Relaxed structures from a DFT study of a neutral Sb atom on Si's site in Cl-covered Si(001)-2×1

They can include metastable forms and reference structures, such as a clean host or a free molecule. Learned potentials proposed many of the starting structures, and made any amorphous part.

A slab (Cl16H32SbSi223), relaxed in r2SCAN+rVV10 with the first 64 atoms held:
272
Lattice="15.3748 0 0 0 15.3748 0 0 0 32.5" pbc="T T F"
H 1.133 1.922 6
H 2.711 1.922 6
H 4.977 1.922 6
H 6.554 1.922 6
H 8.82 1.922 6
H 10.398 1.922 6
H 12.664 1.922 6
H 14.242 1.922 6
H 1.133 5.766 6
H 2.711 5.766 6
H 4.977 5.766 6
H 6.554 5.766 6
H 8.82 5.766 6
H 10.398 5.766 6
H 12.664 5.766 6
H 14.242 5.766 6
H 1.133 9.609 6
H 2.711 9.609 6
H 4.977 9.609 6
H 6.554 9.609 6
H 8.82 9.609 6
H 10.398 9.609 6
H 12.664 9.609 6
H 14.242 9.609 6
H 1.133 13.453 6
H 2.711 13.453 6
H 4.977 13.453 6
H 6.554 13.453 6
H 8.82 13.453 6
H 10.398 13.453 6
H 12.664 13.453 6
H 14.242 13.453 6
Si 0 1.922 6.968
Si 3.844 1.922 6.968
Si 7.687 1.922 6.968
Si 11.531 1.922 6.968
Si 0 5.766 6.968
Si 3.844 5.766 6.968
Si 7.687 5.766 6.968
Si 11.531 5.766 6.968
Si 0 9.609 6.968
Si 3.844 9.609 6.968
Si 7.687 9.609 6.968
Si 11.531 9.609 6.968
Si 0 13.453 6.968
Si 3.844 13.453 6.968
Si 7.687 13.453 6.968
Si 11.531 13.453 6.968
Si 0 0 8.327
Si 3.844 0 8.327
Si 7.687 0 8.327
Si 11.531 0 8.327
Si 0 3.844 8.327
Si 3.844 3.844 8.327
Si 7.687 3.844 8.327
Si 11.531 3.844 8.327
Si 0 7.687 8.327
Si 3.844 7.687 8.327
Si 7.687 7.687 8.327
Si 11.531 7.687 8.327
Si 0 11.531 8.327
Si 3.844 11.531 8.327
Si 7.687 11.531 8.327
Si 11.531 11.531 8.327
Si 5.766 -0.001 9.687
Si 1.921 3.843 9.681
Si 5.766 3.843 9.687
Si 9.609 3.842 9.681
Si 13.454 3.842 9.686
Si 1.921 7.688 9.681
Si 5.765 7.689 9.687
Si 9.609 7.689 9.681
Si 13.454 7.688 9.687
Si 1.921 11.534 9.68
Si 5.766 11.533 9.687
Si 9.609 11.533 9.682
Si 13.454 11.534 9.685
Si 1.921 15.372 9.68
Si 9.609 15.373 9.682
Si 13.454 15.371 9.685
Si 1.918 1.918 11.034
Si 5.765 1.921 11.048
Si 9.61 1.92 11.039
Si 13.458 1.918 11.044
Si 1.919 5.766 11.038
Si 5.763 5.766 11.047
Si 9.612 5.765 11.037
Si 13.456 5.765 11.047
Si 1.917 9.613 11.035
Si 5.764 9.611 11.049
Si 9.61 9.611 11.039
Si 13.458 9.612 11.044
Si 1.922 13.453 11.041
Si 9.609 13.453 11.042
Si 5.765 13.453 11.052
Si 13.454 13.452 11.051
Si 0.007 1.919 12.405
Si 3.832 1.912 12.396
Si 7.694 1.917 12.403
Si 11.532 1.911 12.395
Si 0.006 5.766 12.407
Si 3.835 5.766 12.402
Si 7.693 5.766 12.398
Si 11.528 5.765 12.401
Si 0.006 9.612 12.405
Si 3.831 9.62 12.396
Si 7.693 9.615 12.403
Si 11.531 9.619 12.395
Si 0.006 13.453 12.407
Si 3.838 13.453 12.407
Si 7.693 13.453 12.407
Si 11.526 13.452 12.406
Si 3.816 3.834 13.747
Si 11.54 3.833 13.746
Si 3.815 7.698 13.747
Si 11.54 7.697 13.747
Si 0.01 -0.001 13.767
Si 3.832 -0.001 13.767
Si 7.697 -0.001 13.768
Si 0.011 3.841 13.763
Si 7.697 3.845 13.756
Si 0.01 7.69 13.764
Si 7.697 7.687 13.756
Si 0.01 11.532 13.767
Si 3.831 11.533 13.768
Si 7.696 11.532 13.768
Si 11.524 11.531 13.767
Si 11.525 15.372 13.766
Si 1.919 3.84 15.149
Si 5.751 3.81 15.076
Si 9.625 3.808 15.114
Si 13.457 3.839 15.107
Si 1.918 7.692 15.149
Si 5.751 7.723 15.075
Si 9.624 7.722 15.115
Si 13.457 7.692 15.108
Si 5.764 11.536 15.107
Si 9.61 11.535 15.147
Si 13.454 11.533 15.109
Si 1.921 15.373 15.15
Si 5.765 15.371 15.107
Si 9.611 15.37 15.146
Si 13.455 15.372 15.109
Si 1.92 11.534 15.15
Si 5.603 5.768 16.35
Si 9.77 5.764 16.405
Si 1.919 1.92 16.52
Si 5.756 1.915 16.468
Si 9.619 1.914 16.523
Si 13.457 1.918 16.462
Si 1.903 5.766 16.514
Si 13.473 5.765 16.456
Si 1.918 9.613 16.521
Si 5.755 9.617 16.468
Si 9.618 9.617 16.524
Si 13.456 9.612 16.463
Si 1.921 13.453 16.523
Si 5.763 13.454 16.467
Si 9.611 13.452 16.523
Si 13.455 13.453 16.465
Si 7.658 1.875 17.843
Si 7.657 9.653 17.843
Si 3.867 1.916 17.857
Si 11.569 1.915 17.854
Si 15.345 1.918 17.856
Si 3.83 5.768 17.871
Sb 7.657 5.764 17.858
Si 11.607 5.766 17.869
Si 15.345 5.764 17.861
Si 3.867 9.619 17.857
Si 11.568 9.618 17.854
Si 15.344 9.61 17.856
Si 3.872 13.455 17.856
Si 7.658 13.452 17.852
Si 11.563 13.454 17.853
Si 15.345 13.452 17.855
Si 3.884 3.836 19.218
Si 11.586 3.834 19.215
Si 15.331 3.839 19.216
Si 3.883 7.7 19.218
Si 11.585 7.699 19.215
Si 15.329 7.689 19.216
Si 3.886 11.538 19.221
Si 11.578 11.536 19.219
Si 15.329 11.531 19.217
Si 7.641 11.55 19.229
Si 3.887 15.373 19.221
Si 7.642 15.353 19.229
Si 11.579 15.371 19.219
Si 15.329 15.372 19.217
Si 7.645 3.68 19.336
Si 7.642 7.848 19.337
Si 1.92 -0.001 20.487
Si 1.919 3.842 20.49
Si 9.645 3.828 20.522
Si 1.918 7.69 20.49
Si 9.644 7.702 20.521
Si 1.919 11.534 20.487
Si 9.614 11.535 20.488
Si 9.615 15.37 20.488
Si 5.731 3.827 20.71
Si 13.458 3.84 20.674
Si 5.729 7.705 20.711
Si 13.457 7.689 20.673
Si 5.76 11.536 20.676
Si 13.453 11.532 20.67
Si 5.761 15.371 20.676
Si 13.454 15.373 20.67
Si 1.923 1.919 21.818
Si 9.623 1.902 21.84
Si 1.921 5.766 21.814
Si 9.607 5.765 21.828
Si 1.921 9.614 21.818
Si 9.621 9.628 21.839
Si 1.919 13.454 21.819
Si 9.611 13.452 21.823
Si 5.756 1.902 22.093
Si 13.455 1.918 22.068
Si 5.765 5.766 22.082
Si 13.453 5.765 22.064
Si 5.754 9.63 22.093
Si 13.453 9.612 22.067
Si 5.761 13.454 22.076
Si 13.45 13.453 22.066
Si 0.098 1.923 23.307
Si 3.735 1.913 23.323
Si 7.787 1.92 23.316
Si 11.446 1.912 23.326
Si 0.097 5.767 23.305
Si 3.739 5.765 23.312
Si 7.785 5.767 23.318
Si 11.438 5.763 23.311
Si 0.096 9.612 23.307
Si 3.734 9.617 23.322
Si 7.786 9.615 23.316
Si 11.445 9.615 23.325
Si 0.092 13.455 23.306
Si 3.739 13.452 23.313
Si 7.785 13.455 23.311
Si 11.436 13.451 23.312
Si 0.704 -0.001 24.525
Si 0.71 3.845 24.522
Si 3.125 3.842 24.528
Si 8.405 3.842 24.528
Si 10.82 3.84 24.527
Si 0.709 7.689 24.521
Si 3.124 7.688 24.527
Si 8.404 7.692 24.528
Si 10.82 7.687 24.526
Si 0.704 11.535 24.525
Si 3.116 11.537 24.534
Si 8.404 11.537 24.531
Si 10.821 11.535 24.536
Si 3.118 15.368 24.534
Si 8.405 15.372 24.531
Si 10.822 15.367 24.537
Cl 7.689 -0.001 26.462
Cl 15.361 0.003 26.455
Cl 3.836 3.846 26.46
Cl 7.694 3.846 26.46
Cl 11.526 3.846 26.461
Cl 15.372 3.848 26.454
Cl 3.836 7.681 26.459
Cl 7.696 7.688 26.461
Cl 11.525 7.677 26.46
Cl 15.371 7.687 26.453
Cl 3.827 11.534 26.467
Cl 7.688 11.537 26.462
Cl 11.523 11.538 26.472
Cl 15.359 11.533 26.454
Cl 3.827 15.367 26.468
Cl 11.522 15.359 26.473

A slab (Cl16H32SbSi223), relaxed in r2SCAN+rVV10 with the first 64 atoms held:
272
Lattice="15.3748 0 0 0 15.3748 0 0 0 32.5" pbc="T T F"
H 1.133 1.922 6
H 2.711 1.922 6
H 4.977 1.922 6
H 6.554 1.922 6
H 8.82 1.922 6
H 10.398 1.922 6
H 12.664 1.922 6
H 14.242 1.922 6
H 1.133 5.766 6
H 2.711 5.766 6
H 4.977 5.766 6
H 6.554 5.766 6
H 8.82 5.766 6
H 10.398 5.766 6
H 12.664 5.766 6
H 14.242 5.766 6
H 1.133 9.609 6
H 2.711 9.609 6
H 4.977 9.609 6
H 6.554 9.609 6
H 8.82 9.609 6
H 10.398 9.609 6
H 12.664 9.609 6
H 14.242 9.609 6
H 1.133 13.453 6
H 2.711 13.453 6
H 4.977 13.453 6
H 6.554 13.453 6
H 8.82 13.453 6
H 10.398 13.453 6
H 12.664 13.453 6
H 14.242 13.453 6
Si 0 1.922 6.968
Si 3.844 1.922 6.968
Si 7.687 1.922 6.968
Si 11.531 1.922 6.968
Si 0 5.766 6.968
Si 3.844 5.766 6.968
Si 7.687 5.766 6.968
Si 11.531 5.766 6.968
Si 0 9.609 6.968
Si 3.844 9.609 6.968
Si 7.687 9.609 6.968
Si 11.531 9.609 6.968
Si 0 13.453 6.968
Si 3.844 13.453 6.968
Si 7.687 13.453 6.968
Si 11.531 13.453 6.968
Si 0 0 8.327
Si 3.844 0 8.327
Si 7.687 0 8.327
Si 11.531 0 8.327
Si 0 3.844 8.327
Si 3.844 3.844 8.327
Si 7.687 3.844 8.327
Si 11.531 3.844 8.327
Si 0 7.687 8.327
Si 3.844 7.687 8.327
Si 7.687 7.687 8.327
Si 11.531 7.687 8.327
Si 0 11.531 8.327
Si 3.844 11.531 8.327
Si 7.687 11.531 8.327
Si 11.531 11.531 8.327
Si 1.922 0 9.683
Si 5.765 0 9.687
Si 9.61 0 9.682
Si 13.453 -0.001 9.689
Si 1.922 3.842 9.684
Si 5.761 3.827 9.679
Si 9.614 3.827 9.674
Si 13.453 3.841 9.69
Si 1.922 7.688 9.686
Si 5.767 7.688 9.685
Si 9.608 7.687 9.68
Si 13.453 7.687 9.691
Si 1.922 11.533 9.685
Si 5.761 11.548 9.679
Si 9.614 11.548 9.674
Si 13.453 11.532 9.69
Si 1.92 1.921 11.044
Si 9.613 1.916 11.048
Si 1.918 5.765 11.043
Si 5.733 5.752 11.029
Si 9.643 5.752 11.019
Si 1.917 9.611 11.043
Si 5.731 9.623 11.028
Si 9.642 9.622 11.02
Si 1.92 13.454 11.045
Si 9.612 13.458 11.048
Si 5.763 1.917 11.058
Si 13.455 1.92 11.054
Si 13.458 5.764 11.054
Si 13.457 9.609 11.054
Si 5.762 13.459 11.058
Si 13.455 13.453 11.054
Si 7.694 5.606 12.305
Si 7.691 9.77 12.305
Si 0.006 1.921 12.413
Si 3.835 1.918 12.412
Si 7.693 1.902 12.41
Si 11.529 1.917 12.412
Si 0.007 5.764 12.416
Si 3.829 5.757 12.418
Si 11.534 5.756 12.418
Si 0.005 9.611 12.416
Si 3.828 9.619 12.418
Si 11.534 9.617 12.419
Si 0.006 13.454 12.413
Si 3.834 13.457 12.413
Si 7.693 13.473 12.409
Si 11.529 13.456 12.413
Si 0.01 0 13.774
Si 3.831 0 13.777
Si 7.697 0 13.785
Si 11.524 -0.001 13.777
Si 0.011 3.841 13.774
Si 3.827 3.837 13.777
Si 7.698 3.799 13.794
Si 11.529 3.835 13.777
Si 0.01 7.687 13.772
Si 3.788 7.688 13.764
Sb 7.699 7.688 13.784
Si 11.566 7.686 13.766
Si 0.01 11.533 13.774
Si 3.826 11.539 13.777
Si 11.528 11.538 13.777
Si 7.697 11.577 13.794
Si 5.762 0.001 15.119
Si 13.455 -0.001 15.118
Si 5.756 3.836 15.119
Si 13.458 3.84 15.121
Si 13.474 7.687 15.13
Si 5.755 11.539 15.119
Si 13.457 11.533 15.121
Si 1.92 0 15.158
Si 9.614 -0.001 15.16
Si 1.918 3.841 15.162
Si 9.621 3.836 15.161
Si 1.902 7.687 15.17
Si 5.602 7.69 15.241
Si 1.917 11.534 15.162
Si 9.62 11.538 15.16
Si 9.775 7.685 15.284
Si 1.921 1.92 16.532
Si 5.764 1.918 16.479
Si 9.613 1.917 16.537
Si 13.456 1.919 16.474
Si 5.751 5.731 16.512
Si 1.919 5.761 16.535
Si 13.458 5.76 16.477
Si 1.918 9.614 16.535
Si 5.75 9.646 16.512
Si 13.458 9.614 16.477
Si 1.92 13.456 16.532
Si 5.763 13.458 16.479
Si 9.612 13.456 16.536
Si 13.455 13.454 16.475
Si 9.627 5.728 16.572
Si 9.626 9.644 16.571
Si 3.871 1.921 17.866
Si 7.658 1.92 17.864
Si 11.567 1.92 17.866
Si 15.345 1.919 17.865
Si 3.855 5.756 17.888
Si 7.658 5.765 17.878
Si 11.583 5.754 17.888
Si 15.346 5.761 17.87
Si 3.855 9.621 17.888
Si 7.658 9.608 17.878
Si 11.582 9.62 17.887
Si 15.345 9.611 17.87
Si 3.87 13.456 17.866
Si 7.657 13.453 17.864
Si 11.566 13.455 17.866
Si 15.345 13.453 17.865
Si 3.888 0.001 19.228
Si 7.642 -0.001 19.226
Si 11.579 0 19.228
Si 15.33 -0.001 19.227
Si 3.883 3.833 19.24
Si 7.643 3.837 19.231
Si 11.586 3.832 19.24
Si 15.33 3.838 19.229
Si 3.887 7.689 19.233
Si 7.642 7.686 19.236
Si 11.582 7.687 19.233
Si 15.33 7.686 19.227
Si 3.882 11.544 19.24
Si 7.642 11.536 19.231
Si 11.585 11.543 19.24
Si 15.329 11.534 19.229
Si 1.921 0 20.495
Si 9.61 -0.001 20.491
Si 1.917 3.838 20.503
Si 9.612 3.841 20.495
Si 1.919 7.687 20.498
Si 9.613 7.686 20.496
Si 1.916 11.537 20.503
Si 9.611 11.533 20.495
Si 5.765 0 20.677
Si 13.455 -0.001 20.68
Si 5.765 3.841 20.682
Si 13.46 3.837 20.688
Si 5.763 7.687 20.683
Si 13.458 7.687 20.684
Si 5.765 11.533 20.682
Si 13.46 11.536 20.688
Si 1.92 1.917 21.829
Si 9.61 1.919 21.822
Si 1.921 5.764 21.824
Si 9.611 5.763 21.822
Si 1.921 9.61 21.824
Si 9.61 9.61 21.821
Si 1.919 13.458 21.829
Si 9.609 13.455 21.822
Si 5.766 1.919 22.074
Si 13.457 1.917 22.08
Si 5.766 5.764 22.074
Si 13.456 5.764 22.076
Si 5.766 9.611 22.074
Si 13.456 9.61 22.076
Si 5.766 13.455 22.074
Si 13.457 13.456 22.08
Si 0.099 1.919 23.322
Si 3.747 1.919 23.314
Si 7.786 1.922 23.312
Si 11.434 1.919 23.313
Si 0.099 5.765 23.317
Si 3.746 5.763 23.312
Si 7.786 5.766 23.311
Si 11.435 5.763 23.312
Si 0.099 9.61 23.317
Si 3.746 9.608 23.312
Si 7.786 9.61 23.311
Si 11.435 9.608 23.311
Si 0.098 13.457 23.322
Si 3.747 13.453 23.314
Si 7.785 13.455 23.312
Si 11.434 13.452 23.312
Si 0.718 0 24.539
Si 3.134 -0.001 24.532
Si 8.402 0.001 24.528
Si 0.716 3.844 24.531
Si 3.131 3.842 24.528
Si 8.402 3.844 24.525
Si 10.818 3.842 24.526
Si 0.716 7.688 24.53
Si 3.132 7.686 24.527
Si 8.403 7.688 24.525
Si 10.818 7.686 24.525
Si 0.716 11.532 24.531
Si 3.131 11.53 24.528
Si 8.402 11.532 24.525
Si 10.818 11.53 24.525
Si 10.817 15.373 24.528
Cl 0.015 0.001 26.474
Cl 7.693 0.001 26.461
Cl 0.011 3.847 26.466
Cl 3.843 3.842 26.46
Cl 7.692 3.845 26.458
Cl 11.528 3.84 26.458
Cl 0.01 7.688 26.464
Cl 3.844 7.685 26.459
Cl 7.695 7.688 26.458
Cl 11.529 7.684 26.458
Cl 0.009 11.53 26.465
Cl 3.843 11.529 26.46
Cl 7.692 11.531 26.458
Cl 11.53 11.527 26.457
Cl 3.848 15.372 26.463
Cl 11.53 15.371 26.46

A slab (Cl15H32SbSi223), relaxed in r2SCAN+rVV10 with the first 64 atoms held:
271
Lattice="15.3748 0 0 0 15.3748 0 0 0 32.5" pbc="T T F"
H 1.133 1.922 6
H 2.711 1.922 6
H 4.977 1.922 6
H 6.554 1.922 6
H 8.82 1.922 6
H 10.398 1.922 6
H 12.664 1.922 6
H 14.242 1.922 6
H 1.133 5.766 6
H 2.711 5.766 6
H 4.977 5.766 6
H 6.554 5.766 6
H 8.82 5.766 6
H 10.398 5.766 6
H 12.664 5.766 6
H 14.242 5.766 6
H 1.133 9.609 6
H 2.711 9.609 6
H 4.977 9.609 6
H 6.554 9.609 6
H 8.82 9.609 6
H 10.398 9.609 6
H 12.664 9.609 6
H 14.242 9.609 6
H 1.133 13.453 6
H 2.711 13.453 6
H 4.977 13.453 6
H 6.554 13.453 6
H 8.82 13.453 6
H 10.398 13.453 6
H 12.664 13.453 6
H 14.242 13.453 6
Si 0 1.922 6.968
Si 3.844 1.922 6.968
Si 7.687 1.922 6.968
Si 11.531 1.922 6.968
Si 0 5.766 6.968
Si 3.844 5.766 6.968
Si 7.687 5.766 6.968
Si 11.531 5.766 6.968
Si 0 9.609 6.968
Si 3.844 9.609 6.968
Si 7.687 9.609 6.968
Si 11.531 9.609 6.968
Si 0 13.453 6.968
Si 3.844 13.453 6.968
Si 7.687 13.453 6.968
Si 11.531 13.453 6.968
Si 0 0 8.327
Si 3.844 0 8.327
Si 7.687 0 8.327
Si 11.531 0 8.327
Si 0 3.844 8.327
Si 3.844 3.844 8.327
Si 7.687 3.844 8.327
Si 11.531 3.844 8.327
Si 0 7.687 8.327
Si 3.844 7.687 8.327
Si 7.687 7.687 8.327
Si 11.531 7.687 8.327
Si 0 11.531 8.327
Si 3.844 11.531 8.327
Si 7.687 11.531 8.327
Si 11.531 11.531 8.327
Si 1.922 0 9.681
Si 5.766 0 9.687
Si 9.609 0 9.681
Si 13.453 0 9.687
Si 1.922 3.844 9.681
Si 5.766 3.844 9.687
Si 9.609 3.844 9.681
Si 13.453 3.844 9.687
Si 1.922 7.687 9.681
Si 5.766 7.687 9.687
Si 9.609 7.687 9.681
Si 13.453 7.687 9.687
Si 1.922 11.531 9.681
Si 5.766 11.531 9.687
Si 9.609 11.531 9.681
Si 13.453 11.531 9.687
Si 1.922 1.922 11.037
Si 5.765 1.922 11.048
Si 9.609 1.922 11.037
Si 13.453 1.922 11.048
Si 1.922 5.766 11.037
Si 5.766 5.766 11.048
Si 9.609 5.766 11.037
Si 13.453 5.766 11.048
Si 1.922 9.609 11.037
Si 5.766 9.609 11.048
Si 9.609 9.609 11.037
Si 13.453 9.609 11.048
Si 1.922 13.453 11.037
Si 5.765 13.453 11.048
Si 9.609 13.453 11.037
Si 13.453 13.453 11.048
Si 0.007 1.921 12.401
Si 3.837 1.922 12.401
Si 7.694 1.921 12.402
Si 11.525 1.922 12.401
Si 0.006 5.765 12.401
Si 3.837 5.766 12.401
Si 7.694 5.765 12.401
Si 11.525 5.766 12.401
Si 0.006 9.609 12.401
Si 3.837 9.61 12.401
Si 7.694 9.609 12.401
Si 11.525 9.61 12.401
Si 0.007 13.453 12.401
Si 3.837 13.453 12.401
Si 7.694 13.453 12.402
Si 11.525 13.453 12.401
Si 0.01 0 13.76
Si 3.833 0 13.761
Si 7.697 0 13.761
Si 11.522 0 13.76
Si 0.01 3.843 13.76
Si 3.833 3.844 13.76
Si 7.697 3.843 13.761
Si 11.521 3.844 13.76
Si 0.01 7.687 13.76
Si 3.834 7.688 13.761
Si 7.697 7.687 13.761
Si 11.521 7.688 13.76
Si 0.01 11.531 13.76
Si 3.833 11.531 13.76
Si 7.697 11.531 13.761
Si 11.521 11.531 13.76
Si 1.922 0 15.141
Si 5.765 0 15.099
Si 9.61 0 15.14
Si 13.453 0 15.098
Si 1.921 3.844 15.14
Si 5.765 3.844 15.098
Si 9.61 3.844 15.14
Si 13.453 3.843 15.098
Si 1.922 7.687 15.141
Si 5.765 7.687 15.099
Si 9.61 7.687 15.14
Si 13.453 7.687 15.098
Si 1.921 11.531 15.14
Si 5.765 11.531 15.098
Si 9.609 11.531 15.14
Si 13.453 11.531 15.098
Si 5.765 1.922 16.449
Si 13.453 1.922 16.449
Si 5.765 5.765 16.449
Si 13.453 5.765 16.449
Si 5.765 9.61 16.449
Si 13.453 9.609 16.449
Si 5.765 13.453 16.449
Si 13.453 13.453 16.449
Si 1.921 1.923 16.508
Si 9.611 1.922 16.508
Si 1.921 5.766 16.509
Si 9.61 5.765 16.508
Si 1.921 9.609 16.509
Si 9.61 9.609 16.508
Si 1.921 13.452 16.508
Si 9.611 13.453 16.508
Si 3.874 1.923 17.838
Si 7.657 1.922 17.836
Si 11.563 1.922 17.838
Si 15.343 1.922 17.838
Si 3.874 5.765 17.838
Si 7.656 5.765 17.836
Si 11.563 5.764 17.838
Si 15.343 5.766 17.838
Si 3.874 9.609 17.838
Si 7.656 9.61 17.836
Si 11.563 9.61 17.837
Si 15.343 9.609 17.838
Si 3.874 13.451 17.838
Si 7.657 13.453 17.836
Si 11.563 13.452 17.838
Si 15.343 13.453 17.838
Si 3.886 0 19.194
Si 7.642 0 19.195
Si 11.576 0 19.197
Si 15.328 0 19.197
Si 3.889 3.845 19.199
Si 7.645 3.843 19.195
Si 11.578 3.843 19.199
Si 15.328 3.844 19.198
Si 3.888 7.687 19.197
Si 7.641 7.688 19.194
Si 11.579 7.687 19.195
Si 15.328 7.687 19.199
Si 3.889 11.53 19.199
Si 7.645 11.532 19.195
Si 11.578 11.531 19.199
Si 15.328 11.531 19.198
Si 1.92 0 20.461
Si 9.608 0 20.462
Si 1.92 3.844 20.463
Si 9.61 3.846 20.464
Si 1.921 7.687 20.463
Si 9.61 7.688 20.455
Si 1.92 11.531 20.463
Si 9.61 11.529 20.464
Si 5.762 0 20.641
Si 13.452 0 20.646
Si 5.77 3.844 20.645
Si 13.453 3.846 20.65
Si 5.766 7.687 20.645
Si 13.451 7.687 20.649
Si 5.77 11.531 20.644
Si 13.453 11.529 20.65
Si 1.92 1.922 21.789
Si 9.607 1.922 21.789
Si 1.918 5.766 21.791
Si 9.608 5.772 21.785
Si 1.918 9.609 21.791
Si 9.607 9.603 21.785
Si 1.92 13.453 21.789
Si 9.607 13.453 21.789
Si 5.763 1.92 22.035
Si 13.452 1.922 22.039
Si 5.773 5.766 22.037
Si 13.449 5.769 22.046
Si 5.773 9.609 22.037
Si 13.449 9.606 22.046
Si 5.763 13.455 22.035
Si 13.452 13.453 22.039
Si 0.095 1.922 23.28
Si 3.746 1.921 23.278
Si 7.779 1.912 23.277
Si 11.433 1.921 23.279
Si 0.096 5.77 23.289
Si 3.752 5.761 23.27
Si 7.796 5.768 23.269
Si 11.421 5.765 23.278
Si 0.096 9.605 23.289
Si 3.752 9.614 23.27
Si 7.796 9.606 23.269
Si 11.421 9.61 23.278
Si 0.095 13.453 23.28
Si 3.746 13.453 23.278
Si 7.779 13.463 23.277
Si 11.433 13.453 23.279
Si 0.713 0 24.494
Si 3.129 0 24.492
Si 8.401 0 24.495
Si 10.817 0 24.494
Si 0.713 3.843 24.494
Si 3.13 3.844 24.491
Si 8.389 3.839 24.471
Si 10.806 3.841 24.489
Si 0.737 7.687 24.506
Si 3.153 7.687 24.478
Si 10.86 7.687 24.518
Si 0.713 11.532 24.494
Si 3.13 11.531 24.491
Si 8.389 11.536 24.471
Si 10.805 11.534 24.489
Sb 8.231 7.687 24.984
Cl 0.008 0 26.428
Cl 3.837 0 26.426
Cl 7.695 0 26.429
Cl 11.525 0 26.427
Cl 0.005 3.84 26.428
Cl 3.834 3.846 26.426
Cl 7.678 3.895 26.408
Cl 11.499 3.851 26.428
Cl 3.915 7.687 26.395
Cl 11.809 7.688 26.353
Cl 0.006 11.535 26.428
Cl 3.834 11.53 26.426
Cl 7.678 11.48 26.408
Cl 11.498 11.523 26.429
Cl 0.099 7.687 26.463
